Relaxed structures: F-43m CdSe(110) on Fd-3m ZnGa2O4(110)

2 cells of CdSe(110) on 1 of ZnGa2O4(110), with [001] along [1-10]; the film is strained by −3.7% and −3.7% in the plane and +3.9% along its normal. The learned potential PET-MAD placed the film on the substrate, for up to three pairs of terminations. DFT then relaxed up to 6 Å on each side of the interface, with the rest of the substrate held and the rest of the film rigid, and the same atoms of each slab alone.

The interface (22 Cd, 28 Ga, 56 O, 22 Se and 14 Zn atoms), relaxed in r2SCAN+rVV10:
142
Lattice="5.8848 0 0 0 8.3223 0 0 0 57.6" pbc="T T F"
O 2.953 4.869 6.592
O 2.944 1.288 6.973
Ga 2.947 3.179 7.016
Zn 2.944 6.181 7.986
O 1.551 2.928 8.342
O 4.336 2.924 8.347
O 1.428 7.407 8.296
O 4.459 7.407 8.297
Ga 1.605 0.915 8.374
Ga 4.281 0.913 8.377
Zn 0 3.943 8.599
O 0.002 0.962 9.481
Ga 0.002 7.223 9.554
O 2.943 1.165 9.746
Ga 2.942 3.124 9.828
O 2.942 5.07 9.857
O 0.001 5.299 9.87
Zn 0 2.032 11.192
O 1.576 3.222 11.228
O 4.307 3.221 11.229
Ga 1.485 5.237 11.21
Ga 4.399 5.237 11.209
O 1.31 7.183 11.194
O 4.574 7.184 11.195
Zn 2.942 8.228 11.268
O 2.942 5.106 12.539
O 0 5.296 12.539
Ga 2.942 3.121 12.673
Ga 0 7.282 12.673
O 0 0.945 12.807
O 2.942 1.135 12.807
Ga 1.471 1.04 14.144
Ga 4.414 1.04 14.144
O 1.605 3.026 14.144
O 4.279 3.026 14.144
Zn 0 4.161 14.144
Zn 2.942 6.242 14.144
O 1.337 7.377 14.144
O 4.548 7.377 14.144
O 0 0.945 15.481
O 2.942 1.135 15.481
Ga 2.942 3.121 15.615
Ga 0 7.282 15.615
O 2.942 5.106 15.75
O 0 5.296 15.75
Zn 2.942 0 17.087
Zn 0 2.081 17.087
O 1.605 3.216 17.087
O 4.279 3.216 17.087
Ga 1.471 5.202 17.087
Ga 4.414 5.202 17.087
O 1.337 7.187 17.087
O 4.548 7.187 17.087
O 2.942 5.106 18.423
O 0 5.296 18.423
Ga 2.942 3.121 18.558
Ga 0 7.282 18.558
O 0 0.945 18.692
O 2.942 1.135 18.692
Ga 1.471 1.04 20.029
Ga 4.414 1.04 20.029
O 1.605 3.026 20.029
O 4.279 3.026 20.029
Zn 0 4.161 20.029
Zn 2.942 6.242 20.029
O 1.337 7.377 20.029
O 4.548 7.377 20.029
O 0 0.945 21.366
O 2.942 1.135 21.366
Ga 2.942 3.121 21.5
Ga 0 7.282 21.5
O 2.942 5.106 21.634
O 0 5.296 21.634
O 1.592 3.209 22.938
O 4.308 3.21 22.914
Zn 2.938 8.268 22.943
Zn 0.009 2.044 22.996
Ga 1.473 5.221 22.955
Ga 4.425 5.214 22.966
O 1.319 7.185 22.96
O 4.574 7.187 23.007
Ga 2.964 3.082 24.318
O 2.944 5.069 24.259
O 0.017 5.299 24.34
O 2.956 1.132 24.531
Ga 0.016 7.263 24.563
O 0.023 0.982 24.703
O 4.365 3.052 25.724
Ga 4.365 1.013 25.836
O 1.639 2.966 25.814
Zn 2.904 6.236 25.836
O 1.448 7.434 25.793
Zn 0.076 4.136 25.887
O 4.497 7.43 25.94
Ga 1.574 0.971 25.956
Ga 3.016 3.373 27.066
O 3.193 1.471 27.327
O 3.116 5.123 27.425
Cd 4.764 6.53 28.152
Se 0.463 0.336 28.336
Se 0.202 4.25 28.392
Cd 4.714 2.059 29.171
Cd 1.777 4.927 30.364
Se 3.429 6.891 30.516
Cd 1.679 0.489 30.686
Se 3.063 2.695 30.963
Se 0.447 4.795 32.769
Se 0.272 0.526 32.899
Cd 4.59 6.734 32.867
Cd 4.769 2.734 32.977
Cd 1.682 0.584 35.116
Se 3.256 2.665 35.115
Cd 1.682 4.745 35.116
Se 3.256 6.826 35.115
Se 0.314 0.584 37.36
Cd 4.624 2.664 37.361
Se 0.314 4.745 37.36
Cd 4.624 6.825 37.361
Cd 1.682 0.584 39.606
Se 3.256 2.665 39.605
Cd 1.682 4.745 39.606
Se 3.256 6.826 39.605
Se 0.314 0.584 41.85
Cd 4.624 2.664 41.851
Se 0.314 4.745 41.85
Cd 4.624 6.825 41.851
Cd 1.682 0.584 44.096
Se 3.256 2.665 44.095
Cd 1.682 4.745 44.096
Se 3.256 6.826 44.095
Cd 4.678 2.67 46.28
Cd 4.678 6.832 46.28
Se 0.37 0.591 46.382
Se 0.37 4.752 46.382
Se 3.249 2.682 48.488
Se 3.249 6.843 48.488
Cd 1.669 0.601 48.723
Cd 1.669 4.762 48.723
Cd 5.097 2.682 50.267
Cd 5.097 6.843 50.267
Se 0.489 0.601 51.049
Se 0.489 4.762 51.049

The strained slab of F-43m CdSe(110) alone (22 Cd and 22 Se atoms), relaxed in r2SCAN+rVV10:
44
Lattice="5.8848 0 0 0 8.3223 0 0 0 36" pbc="T T F"
Se 0.501 0.582 6.557
Se 0.5 4.743 6.556
Cd 5.11 2.663 7.339
Cd 5.11 6.824 7.34
Cd 1.682 0.582 8.882
Cd 1.682 4.743 8.881
Se 3.26 2.663 9.119
Se 3.261 6.824 9.119
Se 0.381 0.573 11.222
Se 0.382 4.734 11.221
Cd 4.689 2.652 11.325
Cd 4.69 6.813 11.325
Cd 1.692 0.565 13.51
Se 3.266 2.646 13.509
Cd 1.692 4.726 13.51
Se 3.266 6.807 13.509
Se 0.324 0.566 15.754
Cd 4.634 2.646 15.755
Se 0.324 4.727 15.754
Cd 4.634 6.807 15.755
Cd 1.692 0.565 18
Se 3.266 2.646 17.999
Cd 1.692 4.726 18
Se 3.266 6.807 17.999
Se 0.324 0.566 20.244
Cd 4.634 2.646 20.245
Se 0.324 4.727 20.244
Cd 4.634 6.807 20.245
Cd 1.692 0.565 22.49
Se 3.266 2.646 22.489
Cd 1.692 4.726 22.49
Se 3.266 6.807 22.489
Cd 4.688 2.652 24.674
Cd 4.688 6.813 24.674
Se 0.38 0.573 24.777
Se 0.38 4.734 24.777
Se 3.259 2.663 26.882
Se 3.259 6.824 26.882
Cd 1.68 0.582 27.118
Cd 1.68 4.743 27.118
Cd 5.107 2.663 28.661
Cd 5.107 6.824 28.661
Se 0.499 0.582 29.443
Se 0.499 4.743 29.443
